Relaxed surfaces of SrBaSi3Ge (Pnma)

Miller indices refer to the conventional cell with roughly a = 8.8 Å, b = 6.7 Å, c = 11.4 Å. A slab's termination, or an adsorbate's site, needn't be the most stable one. Unless it was free, the lattice is the bulk crystal's, which may come from another functional.

A (210) slab (12 Ba, 12 Ge, 36 Si and 12 Sr atoms), relaxed in r2SCAN:
72
Lattice="11.3987 0 0 0 15.953 0 0 0 26.9678" pbc="T T F"
Si 1.906 4.324 7.922
Si 3.794 12.301 7.922
Ge 11.148 5.284 8.353
Ge 5.95 13.26 8.353
Sr 1.981 1.345 8.981
Si 1.861 6.436 9.042
Sr 3.719 9.322 8.981
Si 3.838 14.412 9.042
Si 10.203 0.681 9.502
Si 6.895 8.658 9.502
Ba 4.651 4.698 9.598
Ba 1.048 12.675 9.598
Si 1.199 4.454 10.257
Ba 10.374 7.869 10.276
Si 4.5 12.431 10.257
Ba 6.724 15.846 10.276
Si 7.395 6.565 10.508
Si 9.702 14.541 10.508
Sr 9.475 3.775 10.832
Sr 7.623 11.751 10.832
Ge 5.292 7.609 11.169
Ge 0.408 15.585 11.169
Si 4.111 1.896 11.4
Si 1.588 9.873 11.4
Si 9.7 0.585 11.869
Si 7.398 8.562 11.869
Ge 6.336 2.836 12.008
Ge 10.762 10.813 12.008
Sr 2.322 6.629 12.437
Sr 3.377 14.606 12.437
Si 4.213 3.826 12.814
Si 1.486 11.802 12.814
Ba 1.19 2.223 13.215
Ba 4.509 10.2 13.215
Si 10.59 6.307 13.327
Si 6.508 14.284 13.327
Si 4.891 1.669 13.641
Si 0.808 9.646 13.641
Ba 6.89 5.754 13.753
Ba 10.208 13.73 13.753
Si 9.913 4.151 14.154
Si 7.185 12.127 14.154
Sr 8.022 1.347 14.531
Sr 9.076 9.324 14.531
Ge 0.637 5.14 14.96
Ge 5.063 13.117 14.96
Si 4 7.391 15.099
Si 1.699 15.368 15.099
Si 9.81 6.08 15.568
Si 7.288 14.057 15.568
Ge 10.991 0.368 15.799
Ge 6.107 8.344 15.799
Sr 3.776 4.202 16.136
Sr 1.924 12.178 16.136
Si 1.696 1.412 16.46
Si 4.003 9.388 16.46
Ba 4.675 0.107 16.692
Si 6.898 3.523 16.711
Ba 1.025 8.084 16.692
Si 10.2 11.499 16.711
Ba 10.351 3.278 17.37
Ba 6.747 11.255 17.37
Si 4.503 7.295 17.466
Si 1.196 15.272 17.466
Si 7.56 1.541 17.926
Si 9.538 9.517 17.926
Sr 7.68 6.631 17.987
Sr 9.418 14.608 17.987
Ge 5.449 2.693 18.615
Ge 0.25 10.669 18.615
Si 7.605 3.652 19.046
Si 9.493 11.629 19.046

A (001) slab (4 Ba, 4 Ge, 12 Si and 4 Sr atoms), relaxed in r2SCAN:
24
Lattice="6.6631 0 0 0 8.77 0 0 0 25.9933" pbc="T T F"
Sr 4.997 8.437 8.27
Si 0.484 6.172 8.389
Si 2.847 6.172 8.389
Si 1.666 8.18 8.993
Ba 1.666 3.148 9.166
Ge 4.997 2.552 9.65
Ge 1.666 6.259 10.575
Ba 4.997 5.743 11.196
Si 4.997 0.617 11.271
Si 3.801 2.613 11.799
Si 6.194 2.613 11.799
Sr 1.666 0.112 12.38
Sr 1.666 4.497 13.614
Si 3.801 6.998 14.194
Si 6.194 6.998 14.194
Si 4.997 5.002 14.723
Ba 4.997 1.358 14.797
Ge 1.666 1.874 15.418
Ge 4.997 6.937 16.344
Ba 1.666 7.533 16.828
Si 1.666 3.795 17
Si 0.484 1.788 17.604
Si 2.847 1.788 17.604
Sr 4.997 4.052 17.723

A (010) slab (8 Ba, 8 Ge, 24 Si and 8 Sr atoms), relaxed in r2SCAN:
48
Lattice="8.77 0 0 0 11.3987 0 0 0 28.188" pbc="T T F"
Si 1.701 1.517 7.839
Si 6.086 4.182 7.839
Ba 7.347 1.378 8.943
Ba 2.962 4.321 8.943
Si 3.643 0.847 9.019
Si 8.028 4.852 9.019
Ge 5.968 6.306 9.028
Ge 1.583 10.792 9.028
Sr 8.738 7.918 9.501
Sr 4.353 9.18 9.501
Si 1.706 1.506 10.298
Si 6.091 4.193 10.298
Si 2.538 7.239 11.196
Si 6.923 9.859 11.196
Sr 4.243 2.239 12.346
Sr 8.628 3.46 12.346
Ge 6.998 0.547 12.407
Ge 2.613 5.152 12.407
Ba 5.789 6.774 12.458
Ba 1.404 10.324 12.458
Si 0.636 6.672 12.56
Si 5.021 10.426 12.56
Si 2.678 7.328 13.59
Si 7.063 9.77 13.59
Si 1.707 1.629 14.598
Si 6.092 4.07 14.598
Si 3.749 0.973 15.628
Si 8.133 4.727 15.628
Ba 7.366 1.075 15.73
Ba 2.981 4.624 15.73
Ge 6.157 6.246 15.781
Sr 0.142 7.939 15.842
Sr 4.527 9.159 15.842
Ge 1.772 10.852 15.781
Si 1.847 1.539 16.992
Si 6.232 4.16 16.992
Si 2.679 7.206 17.89
Si 7.064 9.892 17.89
Sr 4.417 2.219 18.687
Sr 0.032 3.48 18.687
Ge 7.187 0.607 19.16
Ge 2.802 5.093 19.16
Si 0.742 6.546 19.169
Ba 5.808 7.078 19.245
Ba 1.423 10.02 19.245
Si 5.127 10.552 19.169
Si 2.684 7.217 20.349
Si 7.069 9.881 20.349

A (100) slab (8 Ba, 8 Ge, 24 Si and 8 Sr atoms), relaxed in r2SCAN:
48
Lattice="6.6631 0 0 0 11.3987 0 0 0 33.5272" pbc="T T F"
Sr 4.997 7.926 8.228
Si 4.997 4.794 8.686
Ge 1.666 0.457 9.472
Ba 4.997 1.233 9.599
Si 0.469 9.712 9.604
Si 2.862 9.712 9.604
Si 3.778 4.116 10.629
Si 6.217 4.116 10.629
Ge 4.997 6.2 10.804
Ba 1.666 6.755 11.081
Si 1.666 10.411 11.571
Sr 4.997 9.164 12.272
Sr 1.666 2.246 12.365
Si 4.997 0.986 13.02
Ba 4.997 4.606 13.804
Ge 1.666 5.221 14.15
Si 0.466 7.364 14.182
Si 2.865 7.364 14.182
Si 3.796 1.65 14.982
Si 6.198 1.65 14.982
Ge 4.997 10.906 15.021
Ba 1.666 10.324 15.342
Si 1.666 6.697 16.152
Sr 4.997 7.954 16.677
Sr 1.666 3.445 16.85
Si 4.997 4.701 17.376
Ba 4.997 1.074 18.185
Ge 1.666 0.492 18.506
Si 0.465 9.748 18.545
Si 2.867 9.748 18.545
Si 3.798 4.035 19.345
Si 6.197 4.035 19.345
Ge 4.997 6.177 19.377
Ba 1.666 6.793 19.724
Si 1.666 10.413 20.507
Sr 4.997 9.153 21.162
Sr 1.666 2.235 21.255
Si 4.997 0.988 21.956
Ba 4.997 4.644 22.446
Ge 1.666 5.199 22.724
Si 0.446 7.283 22.898
Si 2.885 7.283 22.898
Si 3.801 1.687 23.923
Si 6.194 1.687 23.923
Ba 1.666 10.165 23.928
Ge 4.997 10.942 24.055
Si 1.666 6.604 24.842
Sr 1.666 3.472 25.299
